Relaxed surfaces of Hf3NiO (Cmcm)

Miller indices refer to the conventional cell with roughly a = 3.3 Å, b = 10.9 Å, c = 8.7 Å. A slab's termination, or an adsorbate's site, needn't be the most stable one. Unless it was free, the lattice is the bulk crystal's, which may come from another functional.

A (010) slab (18 Hf, 6 Ni and 6 O atoms), relaxed in r2SCAN with the first 13 atoms held:
30
Lattice="3.2951 0 0 0 8.6569 0 0 0 30.5186" pbc="T T F"
Hf 1.648 6.493 12.209
O 1.648 0 12.905
O 1.648 4.328 12.905
Hf 1.648 2.164 13.6
Hf 0 4.846 14.384
Hf 0 8.139 14.384
Ni 1.648 6.493 15.552
Ni 0 2.164 15.661
Hf 1.648 0.518 16.83
Hf 1.648 3.811 16.83
Hf 0 6.493 17.614
O 0 0 18.309
O 0 4.328 18.309
O 0 0.195 7.792
O 0 4.133 7.792
Hf 0 2.164 8.383
Hf 1.648 4.884 8.842
Hf 1.648 8.102 8.842
Ni 1.648 2.164 10.243
Ni 0 6.493 10.168
Hf 0 0.506 11.455
Hf 0 3.823 11.455
Hf 0 2.164 19.04
Hf 1.648 4.802 19.828
Hf 1.648 8.183 19.828
Ni 0 6.493 20.812
Ni 1.648 2.164 21.168
Hf 0 0.495 22.243
Hf 0 3.833 22.243
Hf 1.648 6.493 22.715

A (010) slab (18 Hf, 6 Ni and 6 O atoms), relaxed in r2SCAN:
30
Lattice="3.2951 0 0 0 8.6569 0 0 0 31.2137" pbc="T T F"
O 0 3.849 7.737
Hf 0 1.889 8.41
Hf 1.648 4.674 8.721
Hf 1.648 7.962 9.107
Ni 0 6.264 10.093
Ni 1.648 2.319 10.262
Hf 0 0.568 11.347
Hf 0 3.944 11.45
Hf 1.648 6.656 12.206
O 1.648 0.15 12.948
O 1.648 4.457 12.89
Hf 1.648 2.277 13.583
Hf 0 4.975 14.378
Hf 0 8.246 14.395
Ni 0 2.285 15.641
Ni 1.648 6.614 15.573
Hf 1.648 0.646 16.836
Hf 1.648 3.917 16.818
Hf 0 6.605 17.631
O 0 0.129 18.324
O 0 4.479 18.266
Hf 0 2.327 19.008
Hf 1.648 8.272 19.764
Hf 1.648 4.896 19.866
Ni 0 6.648 20.952
Ni 1.648 1.935 21.121
Hf 0 3.634 22.107
Hf 0 0.346 22.493
Hf 1.648 6.218 22.804
O 1.648 8.177 23.477

A (001) slab (24 Hf, 8 Ni and 8 O atoms), relaxed in r2SCAN:
40
Lattice="5.6501 0 0 -1.9217 6.3038 0 0 0 32.3138" pbc="T T F"
O 4.729 1.436 7.701
Hf 3.202 2.676 8.236
Hf 2.219 5.864 8.223
Hf 0.148 1.778 9.554
Hf -0.814 4.903 9.649
Ni 1.604 3.933 9.728
Ni 2.541 0.772 9.777
Hf 3.313 2.724 11.342
Hf 2.351 5.893 11.33
O -0.446 1.589 11.791
O -1.427 4.728 11.815
Hf 1.428 0.439 12.349
Hf 0.477 3.586 12.353
Hf 4.513 1.375 13.994
Ni 2.062 2.345 13.999
Hf 3.545 4.525 13.991
Ni 1.097 5.508 13.998
Hf 1.42 0.431 15.643
Hf 0.46 3.586 15.636
O -0.481 1.578 16.158
O -1.441 4.726 16.156
Hf 3.269 2.718 16.678
Hf 2.309 5.873 16.671
Ni 2.632 0.796 18.316
Hf 0.184 1.778 18.323
Ni 1.666 3.959 18.315
Hf -0.784 4.928 18.32
Hf 3.252 2.718 19.961
Hf 2.301 5.865 19.965
O 5.155 1.576 20.499
O 4.175 4.715 20.522
Hf 1.378 0.411 20.984
Hf 0.416 3.58 20.972
Ni 1.187 5.532 22.536
Ni 2.124 2.371 22.586
Hf 4.542 1.401 22.665
Hf 3.58 4.526 22.76
Hf 1.509 0.44 24.091
Hf 0.527 3.627 24.078
O -1.001 4.867 24.613

A (130) slab (30 Hf, 10 Ni and 10 O atoms), relaxed in r2SCAN:
50
Lattice="7.3239 0 0 0 8.6569 0 0 0 26.0157" pbc="T T F"
Ni 5.966 2.164 7.706
Hf 1.226 2.164 7.868
O 1.764 0.012 8.038
Hf 3.944 0.483 7.981
Hf 3.944 3.846 7.981
O 1.764 4.316 8.038
Hf 6.922 4.867 8.429
Hf 6.922 8.119 8.429
Ni 4.954 6.493 8.623
Hf 2.273 6.493 8.755
Ni 3.831 2.164 9.793
Hf 6.419 2.164 10.102
Hf 1.78 0.533 10.394
Hf 1.78 3.795 10.394
O 6.858 4.357 10.585
O 6.858 8.629 10.585
Hf 4.621 4.874 10.764
Hf 4.621 8.111 10.764
Hf 0.085 6.493 11.023
Ni 2.665 6.493 11.307
Ni 1.43 2.164 12.438
Hf 4.093 2.164 12.491
Hf 6.819 0.492 12.781
Hf 6.819 3.837 12.781
O 4.641 0 13.008
O 4.641 4.328 13.008
Hf 2.463 4.82 13.235
Hf 2.463 8.165 13.235
Hf 5.189 6.493 13.525
Ni 0.528 6.493 13.578
Ni 6.617 2.164 14.708
Hf 1.873 2.164 14.992
Hf 4.661 0.546 15.252
Hf 4.661 3.783 15.252
O 2.424 0.028 15.431
O 2.424 4.3 15.431
Hf 0.177 4.862 15.622
Hf 0.177 8.123 15.622
Hf 2.863 6.493 15.913
Ni 5.45 6.493 16.222
Hf 7.009 2.164 17.261
Ni 4.328 2.164 17.392
Hf 2.36 0.538 17.587
Hf 2.36 3.79 17.587
O 0.193 4.341 17.978
Hf 5.338 4.811 18.034
Hf 5.338 8.174 18.034
O 0.193 8.645 17.978
Hf 0.732 6.493 18.148
Ni 3.315 6.493 18.309

A (023) slab (60 Hf, 20 Ni and 20 O atoms), relaxed in r2SCAN:
100
Lattice="3.2951 0 0 0 36.7602 0 0 0 27.7276" pbc="T T F"
O 0 4.866 7.74
Ni 1.648 1.308 8.424
Hf 1.648 5.819 8.542
Ni 0 19.752 8.468
Hf 0 24.161 8.626
Hf 0 29.549 8.634
Hf 0 33.058 8.606
O 1.648 34.589 8.6
Hf 1.648 11.301 8.723
Hf 1.648 14.77 8.731
O 0 16.298 8.728
Hf 0 8.609 8.921
Hf 1.648 26.819 8.883
Hf 0 3.202 8.996
Hf 0 36.111 8.969
Hf 1.648 17.818 9.09
Hf 1.648 21.587 9.134
Ni 1.648 31.326 9.393
Ni 0 13.049 9.53
O 1.648 9.527 10.105
O 0 27.817 10.051
Ni 0 6.17 10.618
Ni 1.648 24.433 10.58
Hf 1.648 1.132 10.958
Hf 1.648 34.238 10.96
Hf 0 15.922 11.09
Hf 0 19.566 11.084
O 0 2.739 11.203
Hf 1.648 28.89 11.188
Hf 0 10.588 11.276
O 1.648 21.138 11.349
Hf 0 31.531 11.431
Hf 1.648 4.344 11.456
Hf 1.648 7.916 11.64
Hf 1.648 13.219 11.569
Hf 0 22.694 11.6
Hf 0 26.214 11.6
Ni 0 36.129 11.856
Ni 1.648 17.802 11.993
O 1.648 32.632 12.557
O 0 14.299 12.7
Ni 0 29.23 13.196
Ni 1.648 10.895 13.307
Hf 0 2.321 13.423
Hf 0 5.935 13.59
Hf 1.648 20.731 13.563
Hf 1.648 24.337 13.643
Hf 0 33.725 13.712
Hf 1.648 15.396 13.845
O 1.648 7.496 13.864
O 0 25.877 13.864
Hf 1.648 36.357 13.883
Hf 0 18.028 14.016
Hf 0 9.058 14.138
Hf 1.648 27.416 14.084
Hf 1.648 31.022 14.165
Hf 0 12.672 14.305
Ni 1.648 4.098 14.421
Ni 0 22.523 14.531
O 0 0.694 15.027
O 1.648 19.122 15.17
Ni 1.648 33.951 15.735
Ni 0 15.624 15.872
Hf 1.648 7.077 16.087
Hf 0 25.539 16.127
Hf 0 29.059 16.127
Hf 1.648 1.773 16.159
Hf 1.648 10.649 16.271
Hf 0 20.222 16.297
O 1.648 30.616 16.379
Hf 0 4.405 16.452
O 0 12.254 16.524
Hf 1.648 22.863 16.539
Hf 0 32.188 16.643
Hf 0 35.831 16.638
Hf 1.648 13.86 16.77
Hf 1.648 17.516 16.768
Ni 0 8.823 17.109
Ni 1.648 27.32 17.147
O 1.648 5.466 17.623
O 0 23.936 17.676
Ni 0 1.944 18.198
Ni 1.648 20.427 18.334
Hf 1.648 30.166 18.594
Hf 1.648 33.935 18.638
Hf 0 11.791 18.732
Hf 0 6.384 18.807
Hf 0 15.642 18.759
Hf 1.648 24.934 18.844
Hf 1.648 0.223 18.997
Hf 1.648 3.692 19.004
O 0 35.455 19
O 1.648 17.164 19.128
Hf 0 18.696 19.122
Hf 0 22.204 19.094
Hf 0 27.592 19.102
Hf 1.648 9.174 19.186
Ni 1.648 13.685 19.303
Ni 0 32.001 19.26
O 0 10.127 19.988
